Relaxed point defects in TlLaSe2 (R-3m)

Each is one defect in a periodic cell, named by the atoms that it adds and removes. Nearby atoms may have rearranged, and its site needn't be the most stable one. Unless it was free, the lattice is the bulk crystal's, which may come from another functional.

One interstitial H atom (HLa12Se24Tl12, charge +1), loosely relaxed in r2SCAN+rVV10:
49
Lattice="-8.7747 2.533 -7.6041 -2.1937 -8.8656 -7.6041 -10.9684 1.2665 7.6041" pbc="T T T"
La -10.936 -3.682 -11.497
Se -6.642 -6.359 -9.801
Se -11.033 -6.294 -9.763
Se -13.129 -2.548 -9.785
Se -8.778 -2.526 -9.781
H -9.926 -6.948 -9.022
Tl -17.526 -5.061 -7.635
Tl -10.975 -1.288 -7.628
Tl -13.234 -5.024 -7.486
Tl -8.666 -4.929 -7.432
Se -19.742 -3.782 -5.461
Se -13.207 -0.037 -5.462
Se -8.789 -0.025 -5.46
Se -8.777 -7.603 -5.441
Se -4.336 -7.631 -5.378
Se -15.369 -3.803 -5.429
Se -10.961 -3.8 -5.424
Se -6.567 -3.8 -5.415
La -6.532 1.233 -3.96
La -11.045 1.173 -3.897
La -6.556 -6.351 -3.791
La -15.353 -6.333 -3.783
La -10.955 -6.331 -3.791
La -13.177 -2.556 -3.79
La -17.552 -2.543 -3.785
La -8.763 -2.53 -3.776
La -4.389 -2.525 -3.769
La -15.36 1.258 -3.785
Se -13.16 -5.072 -2.157
Se -8.755 -5.072 -2.168
Se -15.355 -1.282 -2.156
Se -10.973 -1.27 -2.181
Se -2.194 -1.262 -2.154
Se -6.584 -1.193 -2.178
Se -17.536 2.536 -2.156
Se -13.128 2.507 -2.193
Tl -15.361 -3.812 -0.019
Tl -10.964 -3.807 -0.029
Tl -6.585 -3.804 -0.022
Tl -17.535 -0.007 -0.029
Tl -13.141 0.017 -0.035
Tl -4.4 0.017 -0.021
Tl -8.841 -0.163 0.17
Se -13.161 -2.477 2.145
Se -15.323 1.244 2.138
Se -8.781 -2.542 2.18
Se -10.965 1.276 2.178
La -10.962 -1.242 3.826
Tl -10.974 1.263 7.591

One interstitial H atom (HLa12Se24Tl12, atomic moments summing to 0.5 μB), loosely relaxed in r2SCAN+rVV10:
49
Lattice="-8.7747 2.533 -7.6041 -2.1937 -8.8656 -7.6041 -10.9684 1.2665 7.6041" pbc="T T T"
La -10.974 -3.772 -11.449
Se -6.542 -6.301 -9.772
Se -13.158 -2.525 -9.778
Se -8.782 -2.526 -9.78
Se -11.087 -6.256 -9.73
H -9.549 -7.203 -9.223
Tl -17.558 -5.069 -7.597
Tl -10.966 -1.27 -7.619
Tl -6.588 -1.257 -7.6
Tl -8.779 2.527 -7.597
Tl -8.726 -5.053 -7.536
Tl -13.23 -5.021 -7.548
Se -4.394 -7.596 -5.455
Se -8.782 -7.593 -5.425
Se -19.749 -3.81 -5.428
Se -15.369 -3.797 -5.425
Se -10.979 -3.804 -5.435
Se -6.589 -3.81 -5.44
Se -13.182 -0.008 -5.446
Se -8.77 0.005 -5.419
La -15.359 -6.329 -3.797
La -10.972 -6.33 -3.791
La -6.574 -6.338 -3.789
La -17.556 -2.527 -3.801
La -13.17 -2.532 -3.794
La -8.78 -2.535 -3.799
La -4.392 -2.528 -3.811
La -15.358 1.267 -3.798
La -10.996 1.262 -3.844
La -6.586 1.269 -3.728
Se -13.161 -5.065 -2.162
Se -8.773 -5.069 -2.166
Se -15.361 -1.259 -2.165
Se -10.976 -1.256 -2.174
Se -6.584 -1.328 -2.164
Se -2.205 -1.261 -2.163
Se -17.549 2.533 -2.165
Se -13.166 2.526 -2.173
Tl -15.347 -3.793 -0.013
Tl -10.968 -3.802 -0.006
Tl -6.576 -3.816 -0.02
Tl -13.165 0.018 -0.008
Tl -4.441 0.028 -0.04
Tl -8.755 -0.048 0.063
Se -13.16 -2.515 2.161
Se -8.785 -2.524 2.166
Se -15.38 1.281 2.189
Se -10.967 1.273 2.168
La -10.976 -1.255 3.812
